Relaxed surfaces of ReMn7Si8Co16 (Fm-3m)

Miller indices refer to the conventional cell with roughly a = 11.2 Å. A slab's termination, or an adsorbate's site, needn't be the most stable one. Unless it was free, the lattice is the bulk crystal's, which may come from another functional.

A (110) slab (48 Co, 21 Mn, 3 Re and 24 Si atoms, net moment 124.5 μB), relaxed in r2SCAN with the first 48 atoms held:
96
Lattice="7.942 0 0 0 11.2317 0 0 0 24.4677" pbc="T T F"
Mn 3.971 0 5.917
Mn 0 5.616 5.927
Mn 3.971 5.616 5.914
Re 0 0 5.987
Si 0 2.754 6.025
Co 1.973 4.093 6.025
Co 5.969 4.093 6.025
Co 1.973 7.138 6.025
Co 5.969 7.138 6.025
Si 0 8.478 6.025
Co 1.945 1.41 6.071
Co 5.997 1.41 6.071
Si 3.971 2.76 6.106
Si 3.971 8.471 6.106
Co 1.945 9.822 6.071
Co 5.997 9.822 6.071
Si 1.962 5.616 7.898
Si 5.98 5.616 7.898
Si 2.018 0 8.011
Si 5.924 0 8.011
Co 0 1.373 8.009
Co 3.971 1.39 8.011
Mn 1.98 2.807 8.014
Mn 5.962 2.807 8.014
Co 0 4.214 7.994
Co 3.971 4.219 7.987
Co 0 7.018 7.994
Co 3.971 7.013 7.987
Mn 1.98 8.425 8.014
Mn 5.962 8.425 8.014
Co 3.971 9.842 8.011
Co 0 9.859 8.009
Mn 0 0 9.981
Mn 3.971 0 9.981
Co 1.987 1.403 9.981
Co 5.955 1.403 9.981
Si 0 2.808 9.981
Si 3.971 2.779 9.981
Co 1.977 4.206 9.981
Co 5.965 4.206 9.981
Mn 0 5.616 9.981
Re 3.971 5.616 9.981
Co 1.977 7.026 9.981
Co 5.965 7.026 9.981
Si 0 8.424 9.981
Si 3.971 8.452 9.981
Co 1.987 9.829 9.981
Co 5.955 9.829 9.981
Si 2.008 0 11.95
Si 5.934 0 11.95
Co 0 1.412 11.96
Co 3.971 1.411 11.963
Mn 1.986 2.807 11.957
Mn 5.956 2.807 11.957
Co 0 4.207 11.963
Co 3.971 4.199 11.968
Si 1.964 5.616 11.983
Si 5.978 5.616 11.983
Co 0 7.025 11.963
Co 3.971 7.032 11.968
Mn 1.986 8.425 11.957
Mn 5.956 8.425 11.957
Co 0 9.819 11.96
Co 3.971 9.821 11.963
Mn 3.971 0 13.935
Co 1.997 1.432 13.938
Co 5.945 1.432 13.938
Co 1.983 4.201 13.928
Co 5.959 4.201 13.928
Mn 0 5.616 13.923
Mn 3.971 5.616 13.93
Co 1.983 7.031 13.928
Co 5.959 7.031 13.928
Co 1.997 9.8 13.938
Co 5.945 9.8 13.938
Re 0 0 13.952
Si 0 2.835 13.993
Si 3.971 2.821 14.018
Si 0 8.396 13.993
Si 3.971 8.411 14.018
Si 1.979 5.616 15.823
Si 5.963 5.616 15.823
Si 1.977 0 15.859
Si 5.965 0 15.859
Co 3.971 1.329 15.939
Co 0 1.364 15.931
Co 0 4.291 15.908
Co 3.971 4.303 15.916
Co 0 6.941 15.908
Co 3.971 6.929 15.916
Co 0 9.868 15.931
Co 3.971 9.903 15.939
Mn 1.995 2.828 16.008
Mn 5.947 2.828 16.008
Mn 1.995 8.404 16.008
Mn 5.947 8.404 16.008

A (110) slab with H2O added as an adsorbate (48 Co, 2 H, 21 Mn, 1 O, 3 Re and 24 Si atoms, net moment 124.5 μB), relaxed in r2SCAN with the first 48 atoms held:
99
Lattice="7.942 0 0 0 11.2317 0 0 0 24.4677" pbc="T T F"
Co 3.971 1.327 6.026
Co 0 1.364 6.037
Mn 1.996 2.827 5.955
Mn 5.946 2.827 5.955
Co 3.971 4.302 6.044
Co 3.971 6.93 6.044
Mn 1.996 8.404 5.955
Mn 5.946 8.404 5.955
Co 0 9.868 6.037
Co 3.971 9.905 6.026
Si 1.977 0 6.102
Si 5.965 0 6.102
Co 0 4.289 6.053
Si 1.978 5.616 6.137
Si 5.964 5.616 6.137
Co 0 6.943 6.053
Si 3.971 2.82 7.947
Si 3.971 8.411 7.947
Re 0 0 8.015
Mn 3.971 0 8.028
Co 1.996 1.43 8.026
Co 5.946 1.43 8.026
Si 0 2.836 7.974
Co 1.984 4.203 8.033
Co 5.958 4.203 8.033
Mn 0 5.616 8.037
Mn 3.971 5.616 8.029
Co 1.984 7.029 8.033
Co 5.958 7.029 8.033
Si 0 8.396 7.974
Co 1.996 9.802 8.026
Co 5.946 9.802 8.026
Si 2.006 0 10.021
Si 5.936 0 10.021
Co 0 1.41 10.01
Co 3.971 1.403 10.002
Mn 1.985 2.808 10.001
Mn 5.956 2.808 10.001
Co 0 4.213 10
Co 3.971 4.206 9.993
Si 1.965 5.616 9.981
Si 5.977 5.616 9.981
Co 0 7.019 10
Co 3.971 7.026 9.993
Mn 1.985 8.424 10.001
Mn 5.956 8.424 10.001
Co 0 9.822 10.01
Co 3.971 9.829 10.002
Mn 0 0 11.973
Mn 3.971 0 11.966
Co 1.985 1.398 11.978
Co 5.957 1.398 11.978
Si 0 2.808 11.996
Si 3.971 2.781 11.98
Co 1.98 4.212 11.988
Co 5.963 4.212 11.988
Mn 0 5.615 11.993
Re 3.971 5.616 11.981
Co 1.979 7.019 11.987
Co 5.963 7.019 11.988
Si 0 8.424 11.996
Si 3.971 8.45 11.98
Co 1.985 9.834 11.978
Co 5.957 9.834 11.978
Co 3.971 1.388 13.939
Mn 1.98 2.804 13.946
Mn 5.963 2.804 13.946
Mn 1.98 8.426 13.944
Mn 5.963 8.426 13.945
Co 3.971 9.843 13.938
Si 2.009 0.001 13.953
Si 5.933 0 13.952
Co 0.001 1.353 13.975
Co 0 4.212 13.975
Co 3.971 4.217 13.976
Co 0 7.019 13.975
Co 3.971 7.013 13.976
Co 0 9.882 13.976
Si 1.964 5.615 14.067
Si 5.979 5.615 14.067
Si 3.972 2.756 15.847
Si 3.971 8.479 15.845
Co 1.951 1.42 15.888
Co 5.994 1.417 15.886
Si 0.001 2.764 15.926
Co 1.976 4.093 15.94
Co 5.968 4.093 15.941
Co 1.976 7.14 15.943
Co 5.967 7.139 15.944
Si 0 8.469 15.921
Co 1.953 9.81 15.885
Co 5.991 9.811 15.888
Mn 3.971 0 16.018
Mn 0.001 5.615 16.037
Mn 3.971 5.614 16.043
Re 0.001 0.001 16.052
O 0.019 11.201 18.339
H 7.311 10.523 18.565
H 0.884 10.827 18.552

A (110) slab with H2O added as an adsorbate (48 Co, 2 H, 21 Mn, 1 O, 3 Re and 24 Si atoms, net moment 124.6 μB), relaxed in r2SCAN with the first 48 atoms held:
99
Lattice="7.942 0 0 0 11.2317 0 0 0 24.4677" pbc="T T F"
Co 3.971 1.327 6.026
Co 0 1.364 6.037
Mn 1.996 2.827 5.955
Mn 5.946 2.827 5.955
Co 3.971 4.302 6.044
Co 3.971 6.93 6.044
Mn 1.996 8.404 5.955
Mn 5.946 8.404 5.955
Co 0 9.868 6.037
Co 3.971 9.905 6.026
Si 1.977 0 6.102
Si 5.965 0 6.102
Co 0 4.289 6.053
Si 1.978 5.616 6.137
Si 5.964 5.616 6.137
Co 0 6.943 6.053
Si 3.971 2.82 7.947
Si 3.971 8.411 7.947
Re 0 0 8.015
Mn 3.971 0 8.028
Co 1.996 1.43 8.026
Co 5.946 1.43 8.026
Si 0 2.836 7.974
Co 1.984 4.203 8.033
Co 5.958 4.203 8.033
Mn 0 5.616 8.037
Mn 3.971 5.616 8.029
Co 1.984 7.029 8.033
Co 5.958 7.029 8.033
Si 0 8.396 7.974
Co 1.996 9.802 8.026
Co 5.946 9.802 8.026
Si 2.006 0 10.021
Si 5.936 0 10.021
Co 0 1.41 10.01
Co 3.971 1.403 10.002
Mn 1.985 2.808 10.001
Mn 5.956 2.808 10.001
Co 0 4.213 10
Co 3.971 4.206 9.993
Si 1.965 5.616 9.981
Si 5.977 5.616 9.981
Co 0 7.019 10
Co 3.971 7.026 9.993
Mn 1.985 8.424 10.001
Mn 5.956 8.424 10.001
Co 0 9.822 10.01
Co 3.971 9.829 10.002
Mn 0 0 11.962
Mn 3.972 0 11.97
Co 1.988 1.399 11.979
Co 5.954 1.399 11.979
Si 0 2.812 11.994
Si 3.971 2.777 11.988
Co 1.981 4.215 11.986
Co 5.962 4.215 11.986
Mn 0 5.616 11.994
Re 3.972 5.616 11.978
Co 1.981 7.017 11.986
Co 5.962 7.018 11.987
Si 0 8.42 11.994
Si 3.972 8.455 11.988
Co 1.988 9.833 11.979
Co 5.954 9.832 11.98
Co 0.001 1.372 13.946
Mn 1.983 2.806 13.945
Mn 5.962 2.806 13.945
Mn 1.982 8.425 13.943
Mn 5.961 8.427 13.948
Co 0 9.86 13.947
Si 2.023 0 13.951
Si 5.92 -0.001 13.954
Co 3.972 1.378 13.962
Co 0.001 4.214 13.974
Co 3.972 4.222 13.973
Co 0 7.017 13.973
Co 3.972 7.011 13.974
Co 3.972 9.853 13.963
Si 1.963 5.615 14.07
Si 5.981 5.615 14.07
Si 3.976 2.771 15.837
Si 3.97 8.462 15.843
Co 1.94 1.417 15.88
Co 6.004 1.414 15.884
Si 0.001 2.753 15.938
Co 1.976 4.091 15.94
Co 5.972 4.092 15.939
Co 1.974 7.14 15.935
Co 5.97 7.137 15.939
Si 0 8.476 15.937
Co 1.937 9.811 15.878
Co 6.004 9.816 15.892
Re 0 0 15.972
Mn 0.002 5.615 16.041
Mn 3.972 5.617 16.048
Mn 3.97 11.225 16.121
O 3.697 0.088 18.295
H 2.731 0.063 18.386
H 3.971 0.953 18.626

A (110) slab with H2O added as an adsorbate (48 Co, 2 H, 21 Mn, 1 O, 3 Re and 24 Si atoms, net moment 124.4 μB), relaxed in r2SCAN with the first 48 atoms held:
99
Lattice="7.942 0 0 0 11.2317 0 0 0 24.4677" pbc="T T F"
Mn 3.971 0 5.917
Mn 0 5.616 5.927
Mn 3.971 5.616 5.914
Re 0 0 5.987
Si 0 2.754 6.025
Co 1.973 4.093 6.025
Co 5.969 4.093 6.025
Co 1.973 7.138 6.025
Co 5.969 7.138 6.025
Si 0 8.478 6.025
Co 1.945 1.41 6.071
Co 5.997 1.41 6.071
Si 3.971 2.76 6.106
Si 3.971 8.471 6.106
Co 1.945 9.822 6.071
Co 5.997 9.822 6.071
Si 1.962 5.616 7.898
Si 5.98 5.616 7.898
Si 2.018 0 8.011
Si 5.924 0 8.011
Co 0 1.373 8.009
Co 3.971 1.39 8.011
Mn 1.98 2.807 8.014
Mn 5.962 2.807 8.014
Co 0 4.214 7.994
Co 3.971 4.219 7.987
Co 0 7.018 7.994
Co 3.971 7.013 7.987
Mn 1.98 8.425 8.014
Mn 5.962 8.425 8.014
Co 3.971 9.842 8.011
Co 0 9.859 8.009
Mn 0 0 9.981
Mn 3.971 0 9.981
Co 1.987 1.403 9.981
Co 5.955 1.403 9.981
Si 0 2.808 9.981
Si 3.971 2.779 9.981
Co 1.977 4.206 9.981
Co 5.965 4.206 9.981
Mn 0 5.616 9.981
Re 3.971 5.616 9.981
Co 1.977 7.026 9.981
Co 5.965 7.026 9.981
Si 0 8.424 9.981
Si 3.971 8.452 9.981
Co 1.987 9.829 9.981
Co 5.955 9.829 9.981
Si 5.934 0 11.95
Co 0.002 1.41 11.963
Co 3.97 1.412 11.96
Mn 1.986 2.806 11.952
Mn 5.956 2.806 11.953
Co 0.001 4.205 11.958
Co 3.97 4.196 11.964
Si 1.965 5.621 11.988
Si 5.978 5.616 11.979
Co 0.002 7.026 11.962
Co 3.969 7.036 11.967
Mn 1.986 8.426 11.961
Mn 5.956 8.426 11.953
Co 0.003 9.818 11.964
Co 3.969 9.82 11.963
Si 2.008 11.227 11.957
Mn 3.973 0 13.928
Co 1.996 1.432 13.937
Co 5.948 1.432 13.931
Co 1.983 4.197 13.926
Co 5.959 4.201 13.921
Mn 0 5.615 13.917
Mn 3.971 5.616 13.924
Co 5.959 7.028 13.917
Co 5.948 9.804 13.929
Si 3.973 2.821 14.016
Si 7.941 2.836 13.991
Co 1.983 7.045 13.951
Si 0.002 8.396 13.997
Si 3.969 8.412 14.018
Co 1.994 9.787 13.968
Re 7.941 11.23 13.956
Si 1.987 0.012 15.836
Si 1.979 5.605 15.802
Si 5.961 5.612 15.824
Si 5.961 0.01 15.873
Co 3.982 1.331 15.936
Co 7.926 1.365 15.934
Co 3.975 4.304 15.918
Co 7.935 4.294 15.911
Co 3.99 6.925 15.908
Co 7.927 6.933 15.901
Co 3.997 9.911 15.926
Co 7.916 9.876 15.935
Mn 1.995 2.825 16.01
Mn 5.947 2.83 15.997
Mn 5.945 8.401 15.987
Mn 1.995 8.411 16.103
O 2.11 8.314 18.284
H 3.063 8.342 18.46
H 1.82 7.432 18.555

A (110) slab with NH3 added as an adsorbate (48 Co, 3 H, 21 Mn, 1 N, 3 Re and 24 Si atoms, net moment 124.4 μB), relaxed in r2SCAN with the first 48 atoms held:
100
Lattice="7.942 0 0 0 11.2317 0 0 0 24.4677" pbc="T T F"
Co 3.971 1.327 6.026
Co 0 1.364 6.037
Mn 1.996 2.827 5.955
Mn 5.946 2.827 5.955
Co 3.971 4.302 6.044
Co 3.971 6.93 6.044
Mn 1.996 8.404 5.955
Mn 5.946 8.404 5.955
Co 0 9.868 6.037
Co 3.971 9.905 6.026
Si 1.977 0 6.102
Si 5.965 0 6.102
Co 0 4.289 6.053
Si 1.978 5.616 6.137
Si 5.964 5.616 6.137
Co 0 6.943 6.053
Si 3.971 2.82 7.947
Si 3.971 8.411 7.947
Re 0 0 8.015
Mn 3.971 0 8.028
Co 1.996 1.43 8.026
Co 5.946 1.43 8.026
Si 0 2.836 7.974
Co 1.984 4.203 8.033
Co 5.958 4.203 8.033
Mn 0 5.616 8.037
Mn 3.971 5.616 8.029
Co 1.984 7.029 8.033
Co 5.958 7.029 8.033
Si 0 8.396 7.974
Co 1.996 9.802 8.026
Co 5.946 9.802 8.026
Si 2.006 0 10.021
Si 5.936 0 10.021
Co 0 1.41 10.01
Co 3.971 1.403 10.002
Mn 1.985 2.808 10.001
Mn 5.956 2.808 10.001
Co 0 4.213 10
Co 3.971 4.206 9.993
Si 1.965 5.616 9.981
Si 5.977 5.616 9.981
Co 0 7.019 10
Co 3.971 7.026 9.993
Mn 1.985 8.424 10.001
Mn 5.956 8.424 10.001
Co 0 9.822 10.01
Co 3.971 9.829 10.002
Mn 0 0 11.976
Mn 3.971 0 11.965
Co 1.985 1.398 11.977
Co 5.957 1.398 11.977
Si 0 2.806 11.997
Si 3.971 2.781 11.98
Co 1.979 4.212 11.989
Co 5.963 4.212 11.989
Mn 0 5.616 11.993
Re 3.971 5.616 11.981
Co 1.979 7.019 11.989
Co 5.963 7.019 11.989
Si 0 8.426 11.997
Si 3.971 8.45 11.979
Co 1.985 9.833 11.977
Co 5.957 9.834 11.977
Co 3.971 1.388 13.936
Mn 1.979 2.805 13.946
Mn 5.962 2.805 13.946
Mn 1.979 8.427 13.946
Mn 5.962 8.427 13.946
Co 3.971 9.844 13.936
Si 2.004 0 13.95
Si 5.939 0 13.954
Co 0 1.356 13.974
Co 0 4.213 13.975
Co 3.971 4.218 13.977
Co 0 7.019 13.975
Co 3.971 7.014 13.977
Co 0 9.876 13.974
Si 1.963 5.616 14.068
Si 5.978 5.616 14.067
Si 3.969 2.752 15.843
Si 3.969 8.479 15.843
Co 1.951 1.416 15.884
Co 5.991 1.422 15.889
Si 0.001 2.763 15.916
Co 1.974 4.092 15.946
Co 5.966 4.092 15.945
Co 1.974 7.14 15.945
Co 5.966 7.139 15.945
Si 0.001 8.468 15.916
Co 1.951 9.815 15.884
Co 5.991 9.809 15.889
Mn 3.972 0 16.009
Mn -0.001 5.616 16.036
Mn 3.971 5.616 16.042
Re 7.94 0 16.083
N 7.928 -0.001 18.313
H 0.453 0.83 18.659
H 0.477 10.416 18.66
H 6.98 11.217 18.67

A (110) slab (48 Co, 21 Mn, 3 Re and 24 Si atoms, net moment 124.6 μB), relaxed in r2SCAN with the first 48 atoms held:
96
Lattice="7.942 0 0 0 11.2317 0 0 0 24.4677" pbc="T T F"
Co 3.971 1.327 6.026
Co 0 1.364 6.037
Mn 1.996 2.827 5.955
Mn 5.946 2.827 5.955
Co 3.971 4.302 6.044
Co 3.971 6.93 6.044
Mn 1.996 8.404 5.955
Mn 5.946 8.404 5.955
Co 0 9.868 6.037
Co 3.971 9.905 6.026
Si 1.977 0 6.102
Si 5.965 0 6.102
Co 0 4.289 6.053
Si 1.978 5.616 6.137
Si 5.964 5.616 6.137
Co 0 6.943 6.053
Si 3.971 2.82 7.947
Si 3.971 8.411 7.947
Re 0 0 8.015
Mn 3.971 0 8.028
Co 1.996 1.43 8.026
Co 5.946 1.43 8.026
Si 0 2.836 7.974
Co 1.984 4.203 8.033
Co 5.958 4.203 8.033
Mn 0 5.616 8.037
Mn 3.971 5.616 8.029
Co 1.984 7.029 8.033
Co 5.958 7.029 8.033
Si 0 8.396 7.974
Co 1.996 9.802 8.026
Co 5.946 9.802 8.026
Si 2.006 0 10.021
Si 5.936 0 10.021
Co 0 1.41 10.01
Co 3.971 1.403 10.002
Mn 1.985 2.808 10.001
Mn 5.956 2.808 10.001
Co 0 4.213 10
Co 3.971 4.206 9.993
Si 1.965 5.616 9.981
Si 5.977 5.616 9.981
Co 0 7.019 10
Co 3.971 7.026 9.993
Mn 1.985 8.424 10.001
Mn 5.956 8.424 10.001
Co 0 9.822 10.01
Co 3.971 9.829 10.002
Mn 0 0 11.961
Mn 3.971 0 11.966
Co 1.987 1.4 11.978
Co 5.955 1.4 11.978
Si 0 2.813 11.994
Si 3.971 2.781 11.983
Co 1.98 4.214 11.988
Co 5.962 4.214 11.988
Mn 0 5.616 11.995
Re 3.971 5.616 11.983
Co 1.98 7.017 11.988
Co 5.962 7.017 11.988
Si 0 8.419 11.994
Si 3.971 8.45 11.983
Co 1.987 9.832 11.978
Co 5.955 9.832 11.978
Si 2.02 0 13.947
Si 5.923 0 13.948
Co 0 1.37 13.948
Co 3.971 1.388 13.946
Mn 1.981 2.805 13.948
Mn 5.961 2.805 13.948
Mn 1.981 8.426 13.948
Mn 5.961 8.426 13.948
Co 3.971 9.844 13.946
Co 0 9.862 13.948
Co 0 4.213 13.976
Co 3.971 4.219 13.978
Co 0 7.018 13.976
Co 3.971 7.013 13.978
Si 1.962 5.616 14.072
Si 5.98 5.616 14.072
Co 1.944 1.407 15.889
Co 5.998 1.408 15.889
Si 0 2.75 15.937
Si 3.971 2.756 15.853
Co 1.974 4.09 15.94
Co 5.969 4.09 15.94
Co 1.974 7.142 15.94
Co 5.969 7.142 15.94
Si 0 8.482 15.937
Si 3.971 8.476 15.853
Co 1.945 9.824 15.888
Co 5.998 9.823 15.889
Re 0 0 15.973
Mn 3.971 0 16.041
Mn 0 5.616 16.043
Mn 3.971 5.616 16.051
